Relaxed structures: amorphous Zn74Sn26 oxide

A learned potential made each cell by melting and quenching, and DFT then relaxed it at 0 K.

A cell of the glass, with its volume free (O54Sn11Zn32), relaxed in r2SCAN+rVV10:
97
Lattice="10.6211 0 0 0 10.6211 0 0 0 10.6211" pbc="T T T"
Zn 9.912 3.116 0.109
O 6.589 2.024 0.222
O 2.604 9.599 0.265
Zn 6.434 10.458 0.328
Zn 1.648 7.811 0.446
Sn 1.734 0.913 0.703
O 8.187 4.427 0.667
O 1.191 2.879 0.909
Zn 4.605 4.468 1.29
O 0.178 0.059 1.482
O 5.026 6.282 1.609
O 8.386 7.436 1.629
O 3.475 1.184 1.669
O 0.146 5.207 1.727
O 5.505 9.595 1.737
Sn 7.369 2.801 1.92
O 9.36 2.524 2.006
Zn 3.56 9.473 2.03
Sn 8.887 5.628 2.226
O 2.286 7.818 2.295
O 5.474 3.188 2.575
O 2.977 4.351 2.589
O 7.496 0.873 2.837
Zn 3.506 6.404 2.8
Sn 1.07 3.902 2.882
Sn 9.849 0.858 3.071
Zn 3.69 2.423 3.131
O 7.71 4.434 3.31
Zn 8.566 8.306 3.388
Zn 0.854 8.165 3.518
Sn 5.987 10.245 3.535
O 0.943 2.057 3.586
O 10.053 9.492 3.715
O 9.775 6.724 3.837
O 3.993 9.796 3.97
Zn 5.879 4.452 4.082
O 6.947 8.678 4.288
O 4.619 5.88 4.393
O 1.255 4.903 4.733
O 9.378 1.096 5.033
O 3.444 2.444 5.043
Zn 5.816 7.283 4.951
O 1.95 7.565 5.121
O 6.069 0.613 5.297
Zn 1.548 1.827 5.433
Zn 2.966 5.748 5.409
O 1.469 10.502 5.504
Zn 7.755 1.799 5.599
O 6.377 3.271 5.604
Sn 10.547 6.198 5.66
Sn 2.999 9.271 5.745
Zn 10.179 9.969 5.707
Sn 4.869 1.956 6.308
O 9.33 4.758 6.29
O 4.711 8.275 6.267
O 9.841 8.008 6.369
O 6.787 6.501 6.491
Zn 7.394 4.684 6.604
Zn 5.921 9.84 6.781
O 4.049 0.128 7.027
O 0.85 2.71 7.012
O 3.307 5.299 7.305
Zn 8.201 7.561 7.336
O 7.314 1.322 7.511
O 0.852 6.227 7.501
Zn 1.599 4.345 7.585
O 10.203 10.316 7.718
Zn 9.643 3.486 7.836
Zn 5.496 7.164 7.821
O 2.25 8.845 7.752
O 7.378 9.244 7.783
Zn 0.334 8.514 8.02
O 4.914 2.716 8.092
Zn 0.664 1.249 8.25
Zn 2.667 6.937 8.314
O 7.804 3.986 8.38
Sn 8.477 0.154 8.615
Zn 4.43 4.451 8.671
Zn 6.71 2.532 8.943
Sn 3.471 9.984 8.995
O 8.518 6.82 9.139
O 4.406 8.174 9.108
O 9.592 1.84 9.219
Zn 10.33 6.113 9.198
O 2.205 1.016 9.346
O 0.305 4.306 9.346
O 5.626 5.818 9.266
O 5.056 0.308 9.67
Zn 7.42 5.338 9.734
O 0.14 7.944 9.904
O 2.576 6.279 10.189
O 3.809 3.659 10.385
O 8.202 10.004 10.416
Zn 1.967 4.438 10.537
Zn 8.879 8.208 10.547
Zn 4.508 1.893 10.598
Zn 4.59 6.963 10.566

A cell of the glass, with its volume free (O57Sn12Zn33), relaxed in r2SCAN+rVV10:
102
Lattice="10.6999 0 0 0 10.6999 0 0 0 10.6999" pbc="T T T"
O 4.306 2.208 0.07
O 0.985 3.177 0.074
O 5.147 7.647 0.27
Zn 10.295 4.516 0.532
O 2.444 8.625 0.559
O 1.642 0.682 0.667
Zn 6.869 8.457 0.673
Zn 3.542 0.504 0.926
Zn 5.439 3.463 0.949
O 1.117 6.031 0.899
O 7.709 10.163 1.029
O 8.946 5.83 1.127
Zn 6.895 5.752 1.46
Zn 2.77 5.181 1.663
O 10.046 8.33 1.738
O 6.682 2.216 1.8
Zn 8.615 2.259 1.824
Zn 4.157 8.386 1.846
Sn 1.024 2.129 1.957
Sn 1.294 7.736 1.999
O 10.167 3.4 2.208
Zn 6.491 0.353 2.259
Zn 9.21 10.055 2.287
O 7.215 7.448 2.374
O 2.352 3.555 2.583
O 5.63 4.658 2.624
O 4.601 10.27 2.588
O 10.512 0.7 2.79
O 3.568 6.716 2.75
Sn 9.177 6.729 2.993
O 0.469 6.502 3.474
O 1.911 8.864 3.533
O 2.418 1.249 3.644
O 7.756 10.318 3.646
Zn 6.572 3.157 3.774
O 8.332 2.432 3.917
O 8.458 5.149 3.991
Sn 4.794 5.74 4.117
Zn 6.969 8.631 4.095
Zn 9.75 3.735 4.181
Zn 1.069 10.504 4.178
Sn 4.143 0.262 4.46
Sn 2.411 3.155 4.543
O 5.108 2.023 4.725
O 8.64 7.709 4.666
Zn 8.799 0.85 4.788
Zn 1.717 7.204 4.795
O 3.19 4.946 4.991
O 5.976 7.111 4.968
O 0.575 3.331 5.269
O 5.975 4.465 5.393
O 5.644 9.883 5.409
O 10.349 10.517 5.491
Zn 7.649 5.957 5.572
Zn 9.713 8.679 5.822
O 2.8 10.346 5.812
O 3.296 7.313 5.997
O 3.051 2.551 6.311
Zn 4.992 8.123 6.343
O 0.602 7.765 6.398
O 8.103 1.265 6.683
Sn 5.074 3.129 6.657
Zn 2.21 8.734 6.899
Zn 3.084 5.683 7.126
O 8.228 9.325 7.083
Sn 6.634 10.632 7.098
Zn 1.097 3.247 7.233
Zn 9.895 0.128 7.311
O 8.618 6.102 7.321
Zn 3.062 0.752 7.435
O 5.066 1.25 7.583
Zn 10.566 6.362 7.6
O 6.869 3.397 7.922
O 1.333 5.069 7.885
O 10.313 2.048 7.963
O 4.211 4.306 8.033
O 5.542 9.067 7.976
Zn 7.47 7.897 8.115
O 6.131 6.472 8.241
O 2.631 9.718 8.528
O 2.126 1.952 8.626
Sn 8.426 2.291 8.642
Sn 7.464 5.128 8.774
O 3.318 7.045 8.788
O 7.236 0.646 9.046
O 10.503 10.312 9.155
O 0.27 7.29 9.331
O 9.025 4.112 9.463
Sn 4.159 8.715 9.499
Zn 5.466 1.178 9.648
Zn 3.128 3.316 9.587
Zn 4.785 5.83 9.615
Zn 1.825 6.008 9.714
Zn 1.158 8.976 9.66
Sn 0.548 1.46 9.766
O 8.135 8.258 9.883
Zn 8.634 10.25 10.042
O 9.285 1.591 10.523
O 6.378 4.862 10.524
O 4.793 10.282 10.504
O 3.394 4.92 10.596
Zn 9.594 7.292 10.651

A cell of the glass, with its volume free (O54Sn11Zn32), relaxed in r2SCAN+rVV10:
97
Lattice="10.5012 0 0 0 10.5012 0 0 0 10.5012" pbc="T T T"
O 7.477 2.03 0
O 2.027 3.19 0.466
O 7.304 4.92 0.5
O 1.614 7.782 0.644
O 4.14 5.54 0.743
O 6.839 7.594 0.733
Zn 0.865 1.673 0.882
Zn 0.334 4.237 0.865
Zn 2.346 9.686 1.143
Zn 8.291 1.006 1.403
Sn 3.791 3.611 1.365
O 9.749 2.687 1.541
Zn 5.935 5.969 1.617
O 9.238 9.895 1.615
Zn 7.533 3.391 1.713
Zn 3.055 6.827 1.652
O 8.92 6.72 2.124
Zn 0.305 7.143 2.086
O 1.168 5.369 2.171
Zn 7.899 8.493 2.15
O 1.42 0.517 2.288
O 3.614 8.731 2.279
O 5.576 3.811 2.361
Zn 5.101 9.94 2.487
O 4.282 1.205 2.631
O 7.066 1.492 2.836
O 3.073 3.415 3.231
Zn 10.453 10.049 3.332
O 6.664 9.33 3.368
Zn 9.651 2.589 3.48
O 8.237 3.881 3.489
O 6.406 6.355 3.498
O 3.15 6.322 3.627
O 0.523 8.214 3.697
Sn 2.547 1.413 3.791
Sn 5.556 2.452 3.852
Sn 1.718 4.798 4.014
Zn 2.595 8.268 3.993
Sn 8.269 5.724 4.089
Zn 7.629 0.327 4.435
O 0.967 2.77 4.352
O 9.526 0.868 4.495
Zn 4.805 5.756 4.511
O 10.39 5.561 4.691
O 2.164 10.141 4.653
Zn 6.477 8.131 4.943
O 8.476 7.486 5.041
O 4.038 1.65 5.208
O 5.17 3.982 5.259
O 6.786 1.913 5.437
Sn 10.456 7.398 5.592
Zn 10.45 1.99 5.931
O 2.512 4.826 5.859
O 2.046 7.77 5.941
O 5.151 7.051 5.976
O 7.669 5.031 6.078
O 6.849 9.748 6.057
Zn 3.532 3.204 6.314
Zn 5.305 0.418 6.428
O 10.248 9.197 6.464
Sn 1.761 9.729 6.621
Sn 6.497 3.401 6.764
O 1.304 1.087 6.914
Zn 3.459 6.872 7.035
Zn 8.493 9.691 7.015
Zn 6.408 6.293 7.232
O 3.74 9.984 7.176
O 10.404 3.332 7.396
Zn 1.307 4.682 7.369
O 10.423 6.387 7.419
Zn 9.095 4.912 7.495
O 5.549 1.773 7.872
O 5.467 4.702 8.013
O 2.868 3.16 8.136
O 7.898 3.474 8.247
Zn 1.276 2.113 8.533
O 1.73 8.805 8.532
O 8.348 0.129 8.648
O 2.314 5.887 8.564
O 7.581 6.836 8.639
O 4.437 7.473 8.754
Zn 8.965 2.072 9.021
Sn 3.699 9.291 9.046
Zn 3.927 1.796 9.115
Zn 3.849 4.832 9.171
Zn 6.588 0.765 9.271
Sn 0.836 7.101 9.258
Zn 6.235 8.024 9.425
O 0.064 1.185 9.714
Zn 6.511 3.775 9.66
O 5.523 9.787 9.779
O 9.682 8.063 9.919
O 10.172 5.475 10.028
Zn 9.652 9.947 10.004
O 2.949 0.328 10.1
O 4.754 3.129 10.216
Sn 8.448 6.504 10.494

A cell of the glass, with its volume free (O57Sn12Zn33), relaxed in r2SCAN+rVV10:
102
Lattice="10.7132 0 0 0 10.7132 0 0 0 10.7132" pbc="T T T"
Zn 5.896 7.031 0.018
O 5.518 9.018 0.232
O 0.5 2.074 0.323
Sn 7.277 2.661 0.416
O 1.022 5.051 0.465
O 10.49 7.776 0.511
O 3.339 3.51 0.684
O 8.354 9.12 0.801
Zn 4.27 1.845 1.112
Zn 10.319 3.844 1.126
O 6.436 4.307 1.213
Zn 0.757 9.276 1.249
O 4.564 6.157 1.254
Sn 6.818 10.216 1.396
O 6.101 1.38 1.498
Sn 8.763 7.277 1.584
O 2.646 8.967 1.797
Zn 1.394 1.743 2.027
O 8.766 2.629 1.953
Zn 2.273 4.453 2.048
O 9.511 5.483 2.235
Zn 3.238 7.231 2.15
O 3.174 1.241 2.62
O 6.976 7.057 2.644
O 0.523 10.697 2.648
Zn 9.414 1.014 2.835
O 0.807 3.403 2.843
Sn 5.654 5.358 2.774
O 5.548 9.73 2.881
Zn 3.714 10.111 2.936
O 8.026 10.438 3.088
Zn 8.439 4.01 3.248
O 1.891 6.101 3.302
O 9.858 7.932 3.259
O 3.98 4.205 3.573
Sn 10.634 6.17 3.91
O 4.464 6.804 3.861
Zn 5.89 8.132 3.924
O 6.834 4.578 4.146
Zn 3.954 2.271 4.197
Zn 8.892 9.057 4.419
Zn 6.62 0.148 4.463
Sn 1.327 0.178 4.551
O 10.229 1.392 4.578
O 5.686 1.726 4.731
Zn 0.389 3.237 4.781
O 9.559 4.658 4.788
O 2.994 9.775 4.751
Sn 3.19 5.554 4.896
O 2.236 1.852 5.119
Zn 7.74 5.622 5.526
O 5.701 9.29 5.504
O 0.466 6.845 5.694
O 8.163 7.475 5.727
O 1.808 4.4 5.759
O 8.289 10.291 5.755
Zn 6.402 2.732 6.132
O 0.38 10.109 6.136
Sn 9.653 0.913 6.499
O 4.137 5.935 6.594
Sn 3.99 9.605 6.571
Zn 7.164 8.841 6.738
O 10.646 2.724 6.839
Zn 2.039 2.675 6.878
O 7.153 4.426 6.912
Zn 9.713 7.339 6.92
O 4.584 2.99 7.087
Zn 0.776 5.425 7.091
O 8.012 1.917 7.191
O 2.434 8.342 7.23
Zn 8.977 3.705 7.388
O 2.838 0.229 7.592
Zn 5.397 4.711 7.649
O 4.95 8.29 7.847
O 5.533 0.247 7.91
O 9.664 5.484 7.879
Sn 1.09 9.668 8.079
Sn 3.507 6.909 8.312
O 10.253 0.393 8.397
O 10.486 8.185 8.445
Zn 7.446 0.598 8.486
O 7.682 9.315 8.519
Sn 4.349 1.704 8.607
O 1.93 5.636 8.614
O 2.442 2.575 8.765
Zn 5.826 9.381 9.133
O 5.059 5.826 9.228
Zn 8.744 5.368 9.54
O 5.709 2.828 9.715
Zn 9.075 8.655 9.719
Zn 9.77 1.56 9.878
Zn 2.03 4.071 9.889
Zn 1.851 1.154 10.019
O 8.843 3.499 10.042
O 2.902 7.649 10.07
O 1.398 9.998 10.085
Zn 1.108 6.784 10.218
O 3.797 0.65 10.31
O 7.954 0.876 10.37
O 7.857 6.699 10.512
Zn 4.828 4.482 10.633
Zn 3.393 9.414 10.689

A cell of the glass, with its volume free (O57Sn12Zn33), relaxed in r2SCAN+rVV10:
102
Lattice="10.7382 0 0 0 10.7382 0 0 0 10.7382" pbc="T T T"
Sn 8.82 10.084 0.122
O 4.742 4.779 0.242
Zn 3.747 6.622 0.256
Sn 1.187 0.934 0.372
Zn 9.311 2.69 0.438
Zn 9.329 5.685 0.847
O 2.097 5.127 0.973
O 2.352 7.908 0.97
Zn 4.467 1.199 1.057
Sn 6.563 4.452 1.09
Zn 3.54 3.618 1.2
O 10.515 7.1 1.24
O 0.08 10.116 1.208
O 8.504 0.949 1.324
Zn 6.429 8.773 1.283
O 4.93 7.678 1.369
Zn 3.69 9.246 1.616
O 2.724 0.36 1.658
O 0.13 2.166 1.717
O 8.244 8.983 1.806
O 5.414 10.417 1.85
O 5.528 2.729 2.03
Zn 6.833 1.261 2.153
O 8.397 4.49 2.175
Zn 1.123 3.629 2.266
Sn 1.465 6.589 2.275
Zn 9.966 0.646 2.713
Zn 9.754 8.192 2.763
O 6.046 5.376 2.855
O 2.96 3.226 3.029
Zn 1.65 9.982 2.991
Zn 4.966 6.936 3.14
O 0.697 5.077 3.43
O 0.935 8.135 3.568
O 3.113 6.459 3.669
O 3.4 9.218 3.718
Zn 7.643 9.519 3.757
O 6.924 0.58 3.933
O 9.511 9.908 3.941
Zn 5.078 10.308 3.889
Zn 4.982 3.006 3.996
Sn 7.709 5.175 4.045
O 8.879 6.928 4.037
O 6.225 8.187 4.004
O 0.84 0.641 4.121
Zn 2.359 1.787 4.351
Zn 2.714 4.696 4.463
O 4.18 1.224 4.731
O 6.82 3.446 4.781
Zn 0.018 3.946 5.028
Sn 2.474 7.937 5.049
Zn 7.409 1.683 5.433
O 1.587 3.214 5.494
O 9.205 4.774 5.46
O 4.159 4.086 5.615
Sn 10.559 10.355 5.615
O 6.745 6.034 5.723
Sn 9.885 6.712 5.773
O 5.673 9.862 5.843
O 1.169 6.487 5.921
Sn 5.987 7.875 5.999
O 9.103 1.086 6.08
O 1.672 9.432 6.111
Zn 5.92 4.366 6.38
O 4.007 7.525 6.356
O 9.638 8.629 6.375
Sn 4.561 0.572 6.621
Zn 2.844 3.457 6.985
O 6.211 1.61 7.086
O 0.32 0.37 7.447
O 3.157 1.645 7.488
O 9.807 6.285 7.839
O 7.007 8.108 7.754
Zn 1.225 6.269 7.915
Sn 9.466 1.359 8.071
O 8.464 3.097 8.137
Zn 1.336 9.664 8.14
Zn 8.973 8.156 8.178
O 5.816 4.129 8.275
Zn 3.662 8.216 8.257
O 4.477 10.016 8.261
O 2.364 4.732 8.45
Zn 6.38 9.917 8.662
O 1.784 7.869 8.791
Sn 6.615 2.397 8.947
Zn 8.914 4.843 8.899
O 7.865 0.507 9.044
Zn 4.283 4.976 8.98
Zn 3.435 0.951 9.261
O 4.658 6.903 9.253
Zn 6.567 7.143 9.557
O 9.932 9.033 9.568
O 2.055 10.441 9.79
O 10.264 1.386 9.934
O 5.144 1.471 9.98
Zn 1.347 4.154 10.06
O 7.106 9.011 10.213
O 10.192 4.362 10.353
O 7.628 5.792 10.453
O 2.396 2.528 10.598
Zn 0.818 8.43 10.58
O 7.417 3.044 10.686
